Relaxed surfaces of LaNi12B6 (Cmc21)

Miller indices refer to the conventional cell with roughly a = 9.6 Å, b = 7.4 Å, c = 11.1 Å. A slab's termination, or an adsorbate's site, needn't be the most stable one. Unless it was free, the lattice is the bulk crystal's, which may come from another functional.

A (010) slab (36 B, 6 La and 72 Ni atoms), relaxed in r2SCAN:
114
Lattice="9.5415 0 0 0 11.0031 0 0 0 26.3026" pbc="T T F"
Ni 0 9.637 8.005
Ni 1.528 0.642 8.279
Ni 8.014 0.642 8.279
Ni 3.477 8.385 8.327
Ni 6.065 8.385 8.327
B 1.899 9.65 8.316
B 7.642 9.65 8.316
B 0 1.833 8.445
Ni 3.559 2.542 8.415
Ni 5.983 2.542 8.415
La 0 5.383 8.416
Ni 4.771 6.269 8.973
B 4.771 4.001 9.155
B 2.819 6.725 9.221
B 6.723 6.725 9.221
Ni 2.923 4.754 9.277
Ni 6.619 4.754 9.277
Ni 1.25 8.022 9.292
Ni 8.291 8.022 9.292
Ni 1.293 2.768 9.532
Ni 8.248 2.768 9.532
B 4.771 9.2 9.579
B 2.736 1.303 9.712
B 6.806 1.303 9.712
Ni 3.043 10.306 9.734
Ni 6.499 10.306 9.734
Ni 4.771 0.974 9.98
Ni 3.51 2.933 10.748
Ni 6.031 2.933 10.748
B 0 7.293 10.693
Ni 3.504 7.992 10.679
Ni 6.038 7.992 10.679
La 0 10.938 10.659
B 1.966 4.177 10.917
B 7.575 4.177 10.917
Ni 1.745 6.192 10.878
Ni 7.796 6.192 10.878
Ni 0 4.414 11.135
Ni 4.771 9.914 11.528
B 2.807 9.677 11.735
B 6.735 9.677 11.735
Ni 3.037 0.706 11.763
Ni 6.504 0.706 11.763
B 4.771 1.858 11.916
La 4.771 5.525 11.903
Ni 1.272 8.409 11.87
Ni 8.269 8.409 11.87
Ni 1.267 2.492 11.981
Ni 8.274 2.492 11.981
Ni 0 6.458 12.65
Ni 1.798 4.769 12.917
Ni 7.744 4.769 12.917
B 2.035 6.763 12.897
B 7.506 6.763 12.897
B 0 3.695 13.074
Ni 3.497 8.206 13.073
Ni 6.045 8.206 13.073
Ni 3.497 2.705 13.229
Ni 6.045 2.705 13.229
B 0 9.197 13.228
B 2.035 1.262 13.405
B 7.506 1.262 13.405
Ni 1.798 10.27 13.385
Ni 7.744 10.27 13.385
Ni 0 0.956 13.652
Ni 1.267 7.994 14.321
Ni 8.274 7.994 14.321
La 4.771 0.024 14.4
Ni 1.272 2.907 14.432
Ni 8.269 2.907 14.432
B 4.771 7.359 14.387
Ni 3.037 6.208 14.54
Ni 6.504 6.208 14.54
B 2.807 4.176 14.568
B 6.735 4.176 14.568
Ni 4.771 4.412 14.775
Ni 0 9.916 15.168
Ni 1.745 0.691 15.425
Ni 7.796 0.691 15.425
B 1.966 9.679 15.386
B 7.575 9.679 15.386
B 0 1.792 15.609
Ni 3.504 2.491 15.623
Ni 6.038 2.491 15.623
La 0 5.436 15.643
Ni 3.51 8.434 15.555
Ni 6.031 8.434 15.555
Ni 4.771 6.475 16.322
Ni 3.043 4.804 16.568
Ni 6.499 4.804 16.568
B 2.736 6.804 16.591
B 6.806 6.804 16.591
B 4.771 3.699 16.723
Ni 1.293 8.27 16.77
Ni 8.248 8.27 16.77
Ni 1.25 2.52 17.011
Ni 8.291 2.52 17.011
Ni 2.923 10.256 17.025
Ni 6.619 10.256 17.025
B 2.819 1.223 17.082
B 6.723 1.223 17.082
B 4.771 9.502 17.148
Ni 4.771 0.767 17.329
B 0 7.335 17.857
Ni 3.559 8.044 17.888
Ni 5.983 8.044 17.888
La 0 10.885 17.886
Ni 3.477 2.884 17.975
Ni 6.065 2.884 17.975
B 1.899 4.149 17.987
B 7.642 4.149 17.987
Ni 1.528 6.143 18.024
Ni 8.014 6.143 18.024
Ni 0 4.136 18.297

A (100) slab (36 B, 6 La and 72 Ni atoms), relaxed in r2SCAN:
114
Lattice="7.3526 0 0 0 11.0031 0 0 0 29.9522" pbc="T T F"
La 1.229 0.045 7.985
Ni 4.049 0.722 8.025
B 5.924 1.378 8.049
Ni 5.805 10.153 7.981
B 3.911 9.572 8.071
Ni 2.454 2.488 9.137
Ni -0.001 2.552 9.149
Ni 4.883 2.778 9.125
Ni 4.88 8.107 9.081
Ni 2.48 8.423 9.062
Ni 0.01 8.361 9.185
B 1.413 4.17 9.649
Ni 1.433 6.214 9.572
Ni 3.365 4.73 9.653
Ni 5.911 0.673 9.85
B 3.379 6.741 9.757
B 5.977 9.669 9.845
B 3.865 1.263 9.918
Ni 3.907 10.223 9.921
B 7.08 6.755 10.46
B 0.266 1.272 10.639
B 5.052 4.161 10.589
Ni 7.081 4.754 10.632
B 2.166 9.589 10.618
Ni 5.065 6.196 10.736
Ni 2.256 0.691 10.927
Ni 0.25 10.264 10.874
Ni 1.267 2.934 11.295
Ni 1.158 7.951 11.337
Ni 3.586 8.14 11.319
Ni 6.082 8.373 11.345
Ni 6.186 2.54 11.377
Ni 3.78 2.684 11.362
La 2.465 5.479 12.508
Ni 6.833 6.392 12.538
Ni 0.514 0.944 12.635
B 2.457 1.883 12.617
B 7.26 3.806 12.554
Ni 5.328 4.437 12.566
B 4.892 7.267 12.559
B 0.103 9.175 12.623
Ni 2.036 9.87 12.595
La 4.913 0 12.696
Ni 3.583 8.166 13.846
Ni 6.198 2.516 13.868
Ni 3.774 2.682 13.885
Ni 1.251 2.931 13.855
Ni 1.169 7.964 13.858
Ni 6.089 8.383 13.862
Ni 2.282 0.69 14.331
Ni 5.056 6.19 14.321
Ni 7.105 4.773 14.39
Ni 0.262 10.252 14.411
B 5.079 4.161 14.537
B 2.289 9.662 14.545
B 0.263 1.258 14.636
B 7.095 6.742 14.596
B 3.413 6.759 15.316
B 3.934 1.241 15.356
B 1.387 4.16 15.407
B 5.95 9.662 15.415
Ni 3.414 4.75 15.541
Ni 5.973 0.689 15.631
Ni 1.394 6.191 15.621
Ni 3.924 10.275 15.562
Ni 2.508 2.463 16.094
Ni 0.093 2.665 16.106
Ni 4.94 2.881 16.09
Ni 4.831 8.017 16.084
Ni 7.255 8.184 16.067
Ni 2.425 8.433 16.097
B 3.573 3.674 17.329
La 6.115 5.501 17.256
Ni 3.162 6.446 17.317
B 1.219 7.384 17.335
Ni 4.196 0.89 17.415
B 6.137 1.765 17.393
Ni 1.64 4.369 17.358
B 3.769 9.308 17.398
Ni 5.701 9.939 17.386
La 1.211 10.981 17.444
Ni 2.518 2.45 18.616
Ni 0.091 2.639 18.633
Ni 4.947 2.871 18.608
Ni 4.843 8.042 18.576
Ni 7.249 8.186 18.59
Ni 2.41 8.435 18.657
Ni 1.421 6.192 19.026
Ni 3.426 4.763 19.078
Ni 5.964 0.694 19.217
B 1.51 4.088 19.335
B 3.41 6.774 19.313
Ni 3.948 10.255 19.32
B 5.977 9.663 19.363
B 3.949 1.253 19.492
Ni 7.122 4.722 20.032
B 7.163 6.765 20.034
B 5.052 4.167 20.108
Ni 5.118 6.175 20.102
B 0.298 1.239 20.195
B 2.264 9.672 20.303
Ni 0.311 10.232 20.299
Ni 2.243 0.712 20.381
Ni 3.666 2.86 20.767
Ni 1.222 7.99 20.815
Ni 3.677 8.053 20.803
Ni 6.146 8.28 20.828
Ni 6.149 2.606 20.871
Ni 1.196 2.921 20.891
B 7.118 4.071 21.882
Ni 6.98 6.224 21.927
B 5.105 6.88 21.903
Ni 5.224 4.651 21.972
La 2.448 5.546 21.967

A (011) slab (48 B, 8 La and 96 Ni atoms), relaxed in r2SCAN with the first 58 atoms held:
152
Lattice="9.5415 0 0 0 13.2336 0 0 0 27.9262" pbc="T T F"
Ni 1.809 6.35 11.755
Ni 7.733 6.35 11.755
Ni 4.771 1.555 12.041
B 4.771 9.32 11.985
B 2.741 1.669 12.434
B 6.801 1.669 12.434
Ni 1.268 9.815 12.372
Ni 8.273 9.815 12.372
B 1.959 11.83 12.379
B 7.582 11.83 12.379
Ni 3.498 3.604 12.523
Ni 6.043 3.604 12.523
Ni 0 11.883 12.719
Ni 0 7.591 12.911
B 2.03 7.997 12.866
B 7.512 7.997 12.866
Ni 0 5.062 13.023
La 4.771 6.419 12.98
B 1.959 4.728 13.104
B 7.582 4.728 13.104
Ni 1.277 2.767 13.364
Ni 8.264 2.767 13.364
Ni 1.732 0.29 13.495
Ni 7.809 0.29 13.495
Ni 3.494 9.277 13.525
Ni 6.048 9.277 13.525
B 0 10.245 13.933
B 0 1.362 13.993
La 4.771 12.361 13.988
B 4.771 3.515 14.102
Ni 1.732 6.407 14.242
Ni 7.809 6.407 14.242
Ni 3.503 1.908 14.302
Ni 6.039 1.908 14.302
Ni 1.809 11.203 14.393
Ni 7.733 11.203 14.393
Ni 1.273 8.82 14.619
Ni 8.269 8.82 14.619
Ni 2.962 4.307 14.812
Ni 6.58 4.307 14.812
B 0 7.277 15.042
Ni 0 12.746 15.098
Ni 3.503 7.772 15.429
Ni 6.039 7.772 15.429
B 2.811 9.787 15.435
B 6.73 9.787 15.435
B 2.03 12.861 15.49
B 7.512 12.861 15.49
Ni 1.273 1.561 15.58
Ni 8.269 1.561 15.58
Ni 4.771 9.84 15.775
B 2.741 5.955 15.923
B 6.801 5.955 15.923
La 0 4.376 16.036
Ni 4.771 5.548 15.967
Ni 4.771 3.02 16.08
B 2.811 2.685 16.161
B 6.73 2.685 16.161
B 0 1.038 7.998
La 4.771 3.109 8.096
B 4.771 7.628 8.224
Ni 3.557 6.059 8.317
Ni 5.984 6.059 8.317
Ni 1.579 10.442 8.309
Ni 7.963 10.442 8.309
Ni 1.614 2.015 8.481
Ni 7.927 2.015 8.481
Ni 1.26 12.877 8.482
Ni 8.282 12.877 8.482
Ni 2.966 8.353 8.748
Ni 6.576 8.353 8.748
B 0 11.409 8.968
Ni 0 3.66 9.133
B 2.822 0.623 9.229
B 6.72 0.623 9.229
B 2.03 3.77 9.341
B 7.511 3.77 9.341
Ni 3.474 11.896 9.266
Ni 6.068 11.896 9.266
Ni 1.287 5.652 9.426
Ni 8.255 5.652 9.426
Ni 4.771 0.714 9.695
Ni 4.771 9.627 9.755
B 2.748 10.049 9.789
B 6.793 10.049 9.789
La 0 8.485 9.91
B 2.754 6.812 10.037
B 6.787 6.812 10.037
Ni 4.771 7.068 10.144
Ni 3.494 4.797 10.311
Ni 6.047 4.797 10.311
Ni 3.041 2.34 10.416
Ni 6.501 2.34 10.416
Ni 1.296 11.359 10.515
Ni 8.246 11.359 10.515
B 4.771 12.256 10.806
La 0 1.09 10.93
B 4.771 3.397 10.958
B 0 5.545 10.992
Ni 1.27 3.952 11.25
Ni 8.271 3.952 11.25
Ni 3.037 8.463 11.219
Ni 6.504 8.463 11.219
Ni 2.967 0.01 11.32
Ni 6.575 0.01 11.32
Ni 3.51 10.858 11.533
Ni 6.031 10.858 11.533
Ni 3.497 0.744 16.458
Ni 6.044 0.744 16.458
Ni 3.04 11.483 16.542
Ni 6.502 11.483 16.542
Ni 1.271 7.188 16.585
Ni 8.271 7.188 16.585
B 4.771 8.189 17.016
La 0 10.284 17.012
B 4.771 12.564 17.141
B 0 1.57 17.217
Ni 3.001 4.356 17.249
Ni 6.54 4.356 17.249
Ni 1.242 13.111 17.303
Ni 8.3 13.111 17.303
Ni 3.01 9.158 17.478
Ni 6.532 9.158 17.478
Ni 3.492 6.782 17.698
Ni 6.05 6.782 17.698
Ni 1.843 2.252 17.936
Ni 7.699 2.252 17.936
B 4.771 5.175 18.007
Ni 4.771 10.742 18.147
B 1.939 7.744 18.476
B 7.602 7.744 18.476
Ni 1.246 5.776 18.58
Ni 8.295 5.776 18.58
Ni 0 7.809 18.632
B 2.751 10.839 18.597
B 6.79 10.839 18.597
Ni 3.478 12.706 18.663
Ni 6.064 12.706 18.663
Ni 0 3.546 18.85
B 1.924 3.986 18.873
B 7.617 3.986 18.873
B 1.973 0.603 19.048
B 7.568 0.603 19.048
Ni 0 0.973 19.12
La 4.771 2.267 19.052
Ni 1.546 9.516 19.4
Ni 7.995 9.516 19.4
Ni 1.248 11.951 19.367
Ni 8.294 11.951 19.367
Ni 3.503 5.045 19.466
Ni 6.039 5.045 19.466
B 0 10.54 19.875
